Relaxed surfaces of TaN (P-62m)

Miller indices refer to the conventional cell with roughly a = 5.2 Å, c = 2.9 Å. A slab's termination, or an adsorbate's site, needn't be the most stable one. Unless it was free, the lattice is the bulk crystal's, which may come from another functional.

A (10-11) slab with N added as an adsorbate (N37Ta36), relaxed in r2SCAN with the first 36 atoms held:
73
Lattice="7.802 5.3618 0 -7.802 5.3618 0 0 0 24.1472" pbc="T T F"
N -0.983 3.158 6.308
N 4.219 3.158 6.308
N 1.618 8.52 6.308
Ta -5.237 4.793 6.867
Ta -0.036 4.793 6.867
Ta 5.165 4.793 6.867
N 2.007 1.528 7.137
N -0.594 6.89 7.137
N 4.607 6.89 7.137
Ta 0.001 1.674 7.192
Ta -2.6 7.036 7.192
Ta 2.602 7.036 7.192
Ta -2.631 3.552 7.517
Ta 2.571 3.552 7.517
Ta -0.03 8.914 7.517
N -3.602 5.491 8.12
N 1.599 5.491 8.12
N 6.801 5.491 8.12
N -6.216 4.625 8.663
N -1.015 4.625 8.663
N 4.186 4.625 8.663
Ta -5.196 6.468 9.19
Ta 0.005 6.468 9.19
Ta 5.207 6.468 9.19
Ta 0.017 3.145 9.601
N -3.152 3.158 9.598
N 2.049 3.158 9.598
Ta -2.583 8.506 9.601
N -0.551 8.52 9.598
Ta 2.618 8.506 9.601
Ta -2.599 5.202 10.001
Ta 2.602 5.202 10.001
Ta 0.001 10.564 10.001
N -1.016 1.671 10.562
N -3.616 7.033 10.562
N 1.585 7.033 10.562
N -6.217 6.208 11.082
N -1.013 6.21 11.092
N 4.183 6.221 11.084
Ta 2.602 2.683 11.616
Ta -2.604 2.694 11.653
Ta 0.003 8.042 11.651
Ta 5.209 4.744 12.049
N -0.555 10.091 12.046
Ta -5.186 4.738 12.053
N -3.157 4.741 12.072
Ta 0.012 4.739 12.058
N 2.054 4.73 12.064
Ta -0.017 1.43 12.427
Ta -2.605 6.789 12.47
Ta 2.611 6.777 12.468
N -1.024 3.253 12.998
N 4.179 3.267 13.007
N 1.59 8.627 12.999
N 1.571 2.381 13.381
N -0.993 7.755 13.514
N 4.211 7.774 13.54
Ta 2.614 4.282 14.146
Ta -2.605 4.351 14.141
Ta -0.008 9.702 14.132
Ta 5.207 6.203 14.436
N -0.596 0.999 14.491
Ta 0.005 6.196 14.458
N 2.022 6.314 14.516
Ta -5.247 6.369 14.608
N -3.205 6.404 14.562
Ta -2.542 8.461 14.79
Ta 2.578 8.489 14.795
Ta 0.121 2.984 14.864
N -0.9 4.684 15.338
N 4.278 4.706 15.346
N -6.172 4.763 15.347
N 1.898 2.743 15.692
